Relaxed surfaces of FeNi3 (Pmmn)

Miller indices refer to the conventional cell with roughly a = 5.0 Å, b = 4.0 Å, c = 4.3 Å. A slab's termination, or an adsorbate's site, needn't be the most stable one. Unless it was free, the lattice is the bulk crystal's, which may come from another functional.

A (211) slab (12 Fe and 36 Ni atoms, net moment 62.2 μB), relaxed in r2SCAN:
48
Lattice="5.903 0 0 -0.3913 7.7167 0 0 0 23.9909" pbc="T T F"
Ni 4.182 2.611 7.133
Fe 1.017 6.462 7.145
Ni 5.719 0.665 7.158
Ni 2.605 4.524 7.164
Ni 3.335 0.322 7.422
Fe 1.735 2.218 7.4
Ni 0.163 4.172 7.413
Ni 4.481 6.105 7.389
Ni 1.43 0.356 8.973
Ni 5.753 2.292 9.002
Fe 4.171 4.227 8.981
Ni 2.579 6.148 8.974
Ni 3.316 1.906 9.276
Ni 1.709 3.859 9.273
Ni 0.155 5.787 9.312
Fe 4.49 7.685 9.291
Ni 2.983 0.054 10.898
Fe 1.411 1.972 10.889
Ni -0.165 3.885 10.884
Ni 4.182 5.814 10.904
Ni 4.865 1.605 11.189
Ni 3.305 3.532 11.205
Fe 1.737 5.45 11.204
Ni 0.162 7.372 11.185
Ni 2.99 1.635 12.786
Ni 1.429 3.562 12.802
Ni -0.162 5.513 12.806
Fe 4.166 7.434 12.787
Ni 0.557 1.283 13.107
Fe 4.883 3.195 13.102
Ni 3.312 5.114 13.093
Ni 1.721 7.071 13.087
Ni 4.585 1.308 14.718
Ni 2.979 3.261 14.715
Fe 1.413 5.199 14.7
Ni -0.155 7.097 14.679
Fe 2.123 0.941 15.01
Ni 0.541 2.875 14.989
Ni 4.864 4.811 15.017
Ni 3.324 6.736 15.017
Ni 0.229 0.995 16.578
Fe 4.559 2.949 16.591
Ni 2.96 4.845 16.569
Ni 1.422 6.78 16.602
Ni 3.689 0.644 16.827
Ni 0.575 4.502 16.833
Fe 4.886 6.422 16.846
Ni 2.112 2.556 16.858

A (201) slab (10 Fe and 30 Ni atoms, net moment 51.6 μB), relaxed in r2SCAN:
40
Lattice="4.0333 0 0 0 9.9582 0 0 0 23.5255" pbc="T T F"
Ni 3.025 0.593 7.198
Ni 3.025 3.084 7.192
Fe 3.025 5.607 7.208
Ni 3.025 8.122 7.23
Ni 1.008 9.346 7.749
Fe 1.008 1.884 7.806
Ni 1.008 4.368 7.813
Ni 1.008 6.88 7.786
Ni 3.025 4.324 9.236
Ni 3.025 1.849 9.28
Ni 3.025 6.835 9.252
Fe 3.025 9.326 9.281
Fe 1.008 5.594 9.938
Ni 1.008 0.627 9.965
Ni 1.008 3.105 9.954
Ni 1.008 8.075 9.987
Ni 3.025 0.62 11.402
Fe 3.025 3.104 11.415
Ni 3.025 5.582 11.417
Ni 3.025 8.054 11.406
Ni 1.008 1.85 12.123
Ni 1.008 4.374 12.119
Ni 1.008 6.846 12.108
Fe 1.008 9.324 12.11
Ni 3.025 4.354 13.538
Ni 3.025 1.843 13.56
Fe 3.025 6.834 13.588
Ni 3.025 9.323 13.572
Ni 1.008 0.621 14.245
Fe 1.008 3.103 14.244
Ni 1.008 5.593 14.273
Ni 1.008 8.105 14.29
Fe 3.025 0.586 15.72
Ni 3.025 5.548 15.74
Ni 3.025 8.061 15.713
Ni 3.025 3.083 15.777
Ni 1.008 1.877 16.327
Ni 1.008 4.306 16.295
Fe 1.008 6.821 16.318
Ni 1.008 9.344 16.333

A (010) slab (6 Fe and 18 Ni atoms, net moment 30.9 μB), relaxed in r2SCAN:
24
Lattice="4.3101 0 0 0 4.9856 0 0 0 24.2233" pbc="T T F"
Fe 2.878 1.246 7.103
Ni 0.73 2.523 7.109
Ni 2.862 3.739 7.08
Ni 0.73 4.956 7.109
Ni 1.401 1.246 9.065
Ni 3.587 2.505 9.09
Fe 1.438 3.739 9.097
Ni 3.587 4.973 9.09
Ni 0.726 0.017 11.103
Fe 2.878 1.246 11.102
Ni 0.726 2.476 11.103
Ni 2.907 3.739 11.105
Ni 1.403 1.246 13.118
Ni 3.584 2.51 13.12
Fe 1.432 3.739 13.121
Ni 3.584 4.969 13.12
Ni 0.723 0.012 15.133
Fe 2.872 1.246 15.126
Ni 0.723 2.48 15.133
Ni 2.91 3.739 15.158
Ni 3.58 0.03 17.114
Ni 1.448 1.246 17.144
Ni 3.58 2.463 17.114
Fe 1.432 3.739 17.12

A (012) slab (12 Fe and 36 Ni atoms, net moment 62.3 μB), relaxed in r2SCAN:
48
Lattice="4.9856 0 0 0 9.1459 0 0 0 24.0101" pbc="T T F"
Fe 3.739 1.953 7.146
Ni 1.246 2.016 7.163
Ni 2.502 6.588 7.162
Ni 4.976 6.588 7.162
Ni 0.018 4.101 7.421
Ni 2.475 4.101 7.421
Fe 1.246 8.707 7.419
Ni 3.739 8.672 7.447
Ni 2.502 0.966 8.993
Ni 4.976 0.966 8.993
Fe 3.739 5.535 8.975
Ni 1.246 5.571 8.958
Fe 1.246 3.104 9.296
Ni 3.739 3.081 9.309
Ni 0.015 7.662 9.324
Ni 2.478 7.662 9.324
Ni 2.51 4.541 10.89
Ni 4.968 4.541 10.89
Ni 1.246 9.115 10.885
Fe 3.739 9.108 10.905
Ni 0.013 2.083 11.21
Ni 2.48 2.083 11.21
Ni 3.739 6.633 11.239
Fe 1.246 6.651 11.221
Ni 1.246 3.534 12.771
Fe 3.739 3.516 12.79
Ni 2.506 8.084 12.8
Ni 4.973 8.084 12.8
Fe 1.246 1.059 13.105
Ni 3.739 1.052 13.125
Ni 0.017 5.626 13.12
Ni 2.475 5.626 13.12
Ni 2.508 2.505 14.686
Ni 4.971 2.505 14.686
Ni 1.246 7.086 14.701
Fe 3.739 7.063 14.714
Ni 0.01 0.055 15.017
Ni 2.483 0.055 15.017
Fe 1.246 4.632 15.035
Ni 3.739 4.596 15.052
Ni 1.246 1.495 16.563
Fe 3.739 1.46 16.591
Ni 2.511 6.066 16.589
Ni 4.968 6.066 16.589
Ni 0.009 3.579 16.848
Ni 2.483 3.579 16.848
Ni 3.739 8.151 16.847
Fe 1.246 8.214 16.864

A (001) slab (6 Fe and 18 Ni atoms, net moment 31.3 μB), relaxed in r2SCAN:
24
Lattice="4.0333 0 0 0 4.9856 0 0 0 25.6258" pbc="T T F"
Ni 1.008 1.246 7.205
Fe 1.008 3.739 7.183
Ni 3.025 0.025 7.767
Ni 3.025 2.468 7.767
Ni 1.008 2.506 9.248
Ni 1.008 4.973 9.248
Fe 3.025 1.246 9.936
Ni 3.025 3.739 9.891
Ni 1.008 1.246 11.419
Fe 1.008 3.739 11.382
Ni 3.025 0.013 12.081
Ni 3.025 2.48 12.081
Ni 1.008 2.506 13.545
Ni 1.008 4.973 13.545
Fe 3.025 1.246 14.244
Ni 3.025 3.739 14.207
Ni 1.008 1.246 15.735
Fe 1.008 3.739 15.69
Ni 3.025 0.013 16.378
Ni 3.025 2.48 16.378
Ni 1.008 2.517 17.859
Ni 1.008 4.961 17.859
Fe 3.025 1.246 18.443
Ni 3.025 3.739 18.421

A (221) slab (14 Fe and 42 Ni atoms, net moment 73.6 μB), relaxed in r2SCAN:
56
Lattice="6.4128 0 0 -2.5367 9.1729 0 0 0 23.9784" pbc="T T F"
Ni 1.319 0.148 7.228
Ni 2.261 2.433 7.172
Ni 3.191 4.661 7.205
Fe 4.169 7.003 7.222
Ni 0.076 1.997 8.106
Fe 0.936 4.329 8.078
Ni 1.978 6.61 8.078
Ni 2.952 8.916 8.056
Ni 3.268 0.658 8.538
Fe 4.259 2.95 8.526
Ni -1.231 5.265 8.543
Ni -0.224 7.509 8.5
Ni 1.982 2.547 9.514
Ni 2.938 4.88 9.51
Fe 1.005 0.244 9.554
Ni 3.931 7.153 9.558
Ni 5.164 1.211 10.024
Ni -0.269 3.478 10.028
Ni 0.694 5.792 10.034
Fe 1.677 8.087 10.025
Ni 2.952 0.82 10.992
Ni 3.917 3.101 11.007
Fe 4.873 5.378 11.017
Ni -0.575 7.667 10.996
Ni 0.724 1.74 11.507
Fe 1.672 4.029 11.493
Ni 2.628 6.316 11.493
Ni 3.613 8.596 11.514
Fe 4.882 1.331 12.485
Ni -0.582 3.619 12.472
Ni 0.405 5.937 12.465
Ni 1.39 8.216 12.486
Ni 2.637 2.258 12.971
Ni 3.603 4.539 12.986
Ni -1.82 6.865 12.982
Fe -0.855 9.155 12.961
Ni 3.324 8.74 13.945
Ni 0.411 1.881 13.951
Ni 1.391 4.149 13.955
Fe 2.341 6.446 13.953
Fe -0.863 5.115 14.425
Ni 0.086 7.379 14.42
Ni 3.617 0.479 14.468
Ni 4.572 2.813 14.465
Ni 1.373 0.095 15.436
Ni 3.287 4.701 15.441
Fe 2.296 2.41 15.452
Ni 4.242 7.024 15.478
Fe 5.619 1.031 15.9
Ni 0.066 3.362 15.872
Ni 1.066 5.616 15.923
Ni 2.04 7.922 15.901
Ni 3.364 0.698 16.774
Ni 4.294 2.926 16.806
Ni -1.178 5.211 16.751
Fe -0.151 7.53 16.757

A (321) slab (18 Fe and 54 Ni atoms, net moment 94.2 μB), relaxed in r2SCAN with the first 26 atoms held:
72
Lattice="7.7266 0 0 2.7032 9.1252 0 0 0 25.1103" pbc="T T F"
Fe 8.06 5.739 10.665
Ni 6.588 7.736 10.758
Ni 2.33 7.185 10.959
Ni 5.889 0.032 11.084
Ni 4.36 8.641 11.273
Ni 7.919 1.487 11.397
Ni 3.661 0.937 11.599
Fe 2.189 2.933 11.691
Fe 5.656 2.38 11.894
Ni 4.183 4.377 11.987
Ni 7.652 3.826 12.189
Ni 6.188 5.798 12.313
Ni 1.955 5.281 12.502
Ni 8.218 7.253 12.626
Ni 3.96 6.702 12.828
Fe 10.214 8.699 12.921
Fe 5.955 8.146 13.123
Ni 1.779 1.017 13.216
Ni 5.248 0.466 13.418
Ni 3.784 2.438 13.542
Ni 7.278 1.922 13.731
Ni 5.813 3.894 13.855
Ni 1.556 3.343 14.057
Fe 7.81 5.34 14.15
Fe 3.55 4.786 14.353
Ni 2.078 6.783 14.445
Ni 3.398 8.713 7.254
Ni 6.897 8.192 7.439
Ni 2.657 1.005 7.482
Ni 6.193 0.435 7.639
Ni 4.675 2.409 7.783
Ni 8.169 1.87 7.96
Fe 6.705 3.883 8.064
Fe 2.428 3.369 8.209
Ni 8.705 5.34 8.382
Ni 4.464 4.756 8.521
Ni 3.005 6.706 8.59
Ni 6.466 6.22 8.758
Ni 5.004 8.17 8.934
Ni 8.48 7.642 9.096
Fe 4.298 0.539 9.261
Ni 6.306 1.976 9.529
Fe 2.73 9.071 9.472
Ni 2.022 1.415 9.745
Ni 8.31 3.406 9.834
Ni 4.058 2.892 10.032
Ni 2.6 4.86 10.17
Ni 6.074 4.304 10.368
Fe 4.596 6.297 10.448
Ni 5.537 6.224 14.66
Ni 4.085 8.194 14.778
Ni 7.566 7.675 14.977
Ni 3.416 0.532 15.085
Ni 9.568 9.084 15.279
Fe 5.432 1.982 15.379
Fe 1.142 1.406 15.568
Ni 7.419 3.428 15.655
Ni 3.163 2.882 15.85
Ni 1.656 4.875 16.099
Ni 5.183 4.382 16.261
Ni 3.674 6.315 16.329
Ni 7.152 5.758 16.476
Fe 5.712 7.727 16.614
Fe 9.169 7.218 16.775
Ni 4.996 0.085 16.882
Ni 3.469 8.668 17.047
Ni 7.001 1.468 17.216
Ni 2.772 0.951 17.367
Ni 1.317 2.895 17.443
Ni 4.784 2.387 17.637
Fe 3.318 4.319 17.694
Fe 6.839 3.753 17.874

A (013) slab (16 Fe and 48 Ni atoms, net moment 83.4 μB), relaxed in r2SCAN:
64
Lattice="4.9856 0 0 0 12.8447 0 0 0 24.3014" pbc="T T F"
Ni 2.499 1.641 7.162
Ni 4.979 1.641 7.162
Ni 3.739 3.733 7.186
Fe 1.246 3.765 7.191
Fe 3.739 9.932 7.812
Ni 1.246 9.988 7.825
Ni 0.016 12.079 7.778
Ni 2.477 12.079 7.778
Ni 2.524 5.472 8.39
Ni 4.954 5.472 8.39
Fe 1.246 7.59 8.425
Ni 3.739 7.582 8.458
Ni 1.246 0.912 9.083
Fe 3.739 0.882 9.106
Ni 0.013 3.05 9.121
Ni 2.48 3.05 9.121
Ni 2.504 9.227 9.79
Ni 4.974 9.227 9.79
Fe 1.246 11.377 9.783
Ni 3.739 11.356 9.799
Ni 1.246 4.749 10.387
Fe 3.739 4.736 10.433
Ni 0.014 6.874 10.464
Ni 2.478 6.874 10.464
Ni 2.509 0.198 11.135
Ni 4.969 0.198 11.135
Fe 1.246 2.341 11.142
Ni 3.739 2.324 11.164
Ni 1.246 8.533 11.804
Fe 3.739 8.521 11.838
Ni 0.011 10.655 11.835
Ni 2.482 10.655 11.835
Ni 2.504 4.003 12.467
Ni 4.975 4.003 12.467
Fe 1.246 6.138 12.464
Ni 3.739 6.125 12.498
Ni 1.246 12.335 13.137
Ni 0.017 1.615 13.166
Ni 2.476 1.615 13.166
Fe 3.739 12.317 13.16
Ni 2.507 7.784 13.838
Ni 4.971 7.784 13.838
Fe 1.246 9.922 13.868
Ni 3.739 9.909 13.915
Ni 1.246 3.303 14.502
Fe 3.739 3.282 14.519
Ni 0.012 5.432 14.512
Ni 2.481 5.432 14.512
Fe 1.246 0.932 15.195
Ni 3.739 0.902 15.218
Ni 2.506 11.609 15.18
Ni 4.973 11.609 15.18
Ni 1.246 7.076 15.843
Fe 3.739 7.068 15.876
Ni 0.031 9.187 15.912
Ni 2.462 9.187 15.912
Ni 2.509 2.58 16.523
Ni 4.969 2.58 16.523
Fe 1.246 4.727 16.489
Ni 3.739 4.67 16.477
Ni 0.007 0.172 17.14
Ni 2.486 0.172 17.14
Ni 1.246 10.925 17.116
Fe 3.739 10.894 17.111

A (102) slab (12 Fe and 36 Ni atoms, net moment 62.6 μB), relaxed in r2SCAN:
48
Lattice="4.0333 0 0 0 10.8629 0 0 0 25.6277" pbc="T T F"
Ni 1.008 8.631 7.212
Ni 3.025 9.949 7.31
Ni 1.008 1.961 7.646
Fe 3.025 3.333 7.816
Fe 1.008 6.344 8.097
Ni 3.025 7.716 8.18
Ni 1.008 10.604 8.541
Ni 3.025 1.081 8.653
Ni 1.008 4.042 8.977
Ni 3.025 5.402 9.131
Ni 1.008 8.266 9.558
Fe 3.025 9.695 9.691
Fe 1.008 1.718 10.005
Ni 3.025 3.143 10.156
Ni 1.008 5.994 10.494
Ni 3.025 7.393 10.651
Ni 1.008 10.294 11.033
Ni 3.025 0.829 11.174
Ni 1.008 3.697 11.499
Fe 3.025 5.128 11.662
Fe 1.008 7.988 12.008
Ni 3.025 9.431 12.143
Ni 1.008 1.445 12.48
Ni 3.025 2.839 12.622
Ni 1.008 5.712 13.006
Ni 3.025 7.106 13.148
Ni 1.008 9.982 13.485
Fe 3.025 0.563 13.62
Fe 1.008 3.423 13.966
Ni 3.025 4.854 14.129
Ni 1.008 7.722 14.454
Ni 3.025 9.119 14.595
Ni 1.008 1.158 14.976
Ni 3.025 2.556 15.134
Ni 1.008 5.408 15.471
Fe 3.025 6.833 15.623
Fe 1.008 9.719 15.937
Ni 3.025 0.285 16.07
Ni 1.008 3.149 16.497
Ni 3.025 4.509 16.65
Ni 1.008 7.47 16.975
Ni 3.025 8.81 17.087
Ni 1.008 0.835 17.447
Fe 3.025 2.207 17.531
Fe 1.008 5.218 17.812
Ni 3.025 6.589 17.981
Ni 1.008 9.465 18.318
Ni 3.025 10.782 18.416

A (302) slab (16 Fe and 48 Ni atoms, net moment 83 μB), relaxed in r2SCAN:
64
Lattice="4.0333 0 0 0 16.3285 0 0 0 24.8923" pbc="T T F"
Fe 3.025 15.181 7.257
Ni 3.025 1.333 7.569
Ni 1.008 13.887 7.732
Ni 3.025 3.746 7.84
Ni 1.008 0.027 7.952
Ni 1.008 2.473 8.23
Ni 3.025 6.213 8.162
Fe 3.025 8.717 8.502
Fe 1.008 4.942 8.605
Ni 3.025 11.194 8.792
Ni 1.008 7.409 8.936
Ni 3.025 13.595 9.048
Ni 1.008 9.902 9.238
Ni 3.025 16.11 9.414
Ni 1.008 12.318 9.556
Fe 3.025 2.256 9.749
Fe 1.008 14.795 9.914
Ni 3.025 4.716 10.064
Ni 1.008 0.925 10.287
Ni 3.025 7.181 10.345
Ni 1.008 3.417 10.587
Ni 3.025 9.679 10.683
Ni 1.008 5.878 10.888
Fe 3.025 12.129 11.03
Fe 1.008 8.352 11.203
Ni 3.025 14.593 11.383
Ni 1.008 10.804 11.586
Ni 3.025 0.717 11.694
Ni 1.008 13.291 11.902
Ni 3.025 3.217 12.011
Ni 1.008 15.754 12.223
Fe 3.025 5.68 12.34
Fe 1.008 1.884 12.552
Ni 3.025 8.138 12.669
Ni 1.008 4.347 12.881
Ni 3.025 10.601 12.99
Ni 1.008 6.847 13.198
Ni 3.025 13.088 13.307
Ni 1.008 9.299 13.509
Fe 3.025 15.54 13.69
Fe 1.008 11.763 13.862
Ni 3.025 1.686 14.004
Ni 1.008 14.213 14.21
Ni 3.025 4.147 14.305
Ni 1.008 0.382 14.547
Ni 3.025 6.638 14.605
Ni 1.008 2.848 14.828
Fe 3.025 9.098 14.979
Fe 1.008 5.308 15.144
Ni 3.025 11.574 15.337
Ni 1.008 7.782 15.478
Ni 3.025 13.99 15.655
Ni 1.008 10.297 15.844
Ni 3.025 0.155 15.956
Ni 1.008 12.698 16.101
Fe 3.025 2.621 16.287
Fe 1.008 15.175 16.391
Ni 1.008 1.351 16.73
Ni 3.025 5.091 16.663
Ni 3.025 7.536 16.941
Ni 1.008 3.817 17.053
Ni 3.025 10.006 17.16
Ni 1.008 6.23 17.323
Fe 1.008 8.711 17.635

A (021) slab (12 Fe and 36 Ni atoms, net moment 62.9 μB), relaxed in r2SCAN:
48
Lattice="4.9856 0 0 0 9.5172 0 0 0 24.4859" pbc="T T F"
Ni 0.011 9.241 7.189
Ni 2.482 9.241 7.189
Ni 1.246 3.859 7.506
Fe 3.739 3.871 7.496
Fe 1.246 7.344 8.015
Ni 3.739 7.338 7.968
Ni 0.006 1.948 8.265
Ni 2.487 1.948 8.265
Ni 2.494 5.421 8.851
Ni 4.984 5.421 8.851
Ni 1.246 0.022 9.191
Fe 3.739 9.514 9.213
Fe 1.246 3.431 9.827
Ni 3.739 3.407 9.814
Ni 2.511 7.545 10.109
Ni 4.967 7.545 10.109
Ni 0.013 1.487 10.735
Ni 2.48 1.487 10.735
Ni 1.246 5.619 10.995
Fe 3.739 5.587 11.02
Fe 1.246 9.047 11.63
Ni 3.739 9.021 11.644
Ni 2.51 3.654 11.946
Ni 4.968 3.654 11.946
Ni 0.017 7.087 12.54
Ni 2.475 7.087 12.54
Ni 1.246 1.72 12.842
Fe 3.739 1.694 12.856
Ni 3.739 5.122 13.491
Fe 1.246 5.154 13.466
Ni 2.505 9.254 13.75
Ni 4.973 9.254 13.75
Ni 0.018 3.196 14.377
Ni 2.474 3.196 14.377
Ni 1.246 7.334 14.672
Fe 3.739 7.311 14.659
Fe 1.246 1.227 15.273
Ni 3.739 1.202 15.295
Ni 0.001 5.32 15.635
Ni 2.492 5.32 15.635
Ni 2.499 8.793 16.221
Ni 4.98 8.793 16.221
Ni 1.246 3.403 16.518
Fe 3.739 3.397 16.471
Fe 1.246 6.871 16.99
Ni 3.739 6.883 16.979
Ni 2.504 1.5 17.297
Ni 4.974 1.5 17.297

A (023) slab (18 Fe and 54 Ni atoms, net moment 94 μB), relaxed in r2SCAN:
72
Lattice="4.9856 0 0 0 14.8566 0 0 0 24.6805" pbc="T T F"
Ni 2.504 0.441 7.193
Ni 4.975 0.441 7.193
Ni 3.739 2.434 7.724
Fe 1.246 2.505 7.686
Ni 1.246 4.945 7.749
Fe 3.739 4.879 7.715
Ni 0.017 6.971 8.257
Ni 2.475 6.971 8.257
Ni 2.498 9.462 8.312
Ni 4.98 9.462 8.312
Fe 1.246 11.561 8.804
Fe 3.739 13.891 8.779
Ni 1.246 13.992 8.771
Ni 3.739 11.474 8.859
Ni 0.011 1.173 9.441
Ni 2.481 1.173 9.441
Ni 2.506 3.661 9.429
Ni 4.973 3.661 9.429
Fe 1.246 5.747 9.998
Ni 3.739 5.72 10.001
Ni 1.246 8.231 9.971
Fe 3.739 8.194 9.982
Ni 0.018 10.262 10.586
Ni 2.475 10.262 10.586
Ni 2.5 12.735 10.563
Ni 4.979 12.735 10.563
Ni 1.246 2.422 11.164
Fe 3.739 2.408 11.185
Fe 1.246 14.782 11.176
Ni 3.739 14.757 11.182
Ni 0.015 4.484 11.758
Ni 2.478 4.484 11.758
Ni 2.509 6.963 11.755
Ni 4.97 6.963 11.755
Fe 1.246 9.011 12.347
Ni 1.246 11.497 12.322
Fe 3.739 11.483 12.333
Ni 3.739 8.997 12.359
Ni 2.508 1.153 12.923
Ni 4.971 1.153 12.923
Ni 0.016 13.531 12.926
Ni 2.477 13.531 12.926
Fe 1.246 3.229 13.495
Ni 3.739 3.215 13.516
Ni 1.246 5.736 13.498
Fe 3.739 5.712 13.505
Ni 0.007 7.759 14.118
Ni 2.486 7.759 14.118
Ni 2.51 10.232 14.094
Ni 4.968 10.232 14.094
Fe 1.246 12.299 14.698
Ni 3.739 12.263 14.71
Fe 3.739 14.746 14.683
Ni 1.246 14.773 14.679
Ni 2.504 4.464 15.239
Ni 4.974 4.464 15.239
Ni 0.013 1.976 15.251
Ni 2.48 1.976 15.251
Ni 1.246 9.02 15.822
Ni 3.739 6.501 15.909
Fe 1.246 6.602 15.901
Fe 3.739 8.933 15.877
Ni 0.005 11.031 16.369
Ni 2.488 11.031 16.369
Ni 2.51 13.523 16.423
Ni 4.968 13.523 16.423
Ni 3.739 0.692 16.931
Fe 1.246 0.758 16.966
Fe 3.739 3.132 16.994
Ni 1.246 3.203 16.957
Ni 0.011 5.196 17.488
Ni 2.482 5.196 17.488
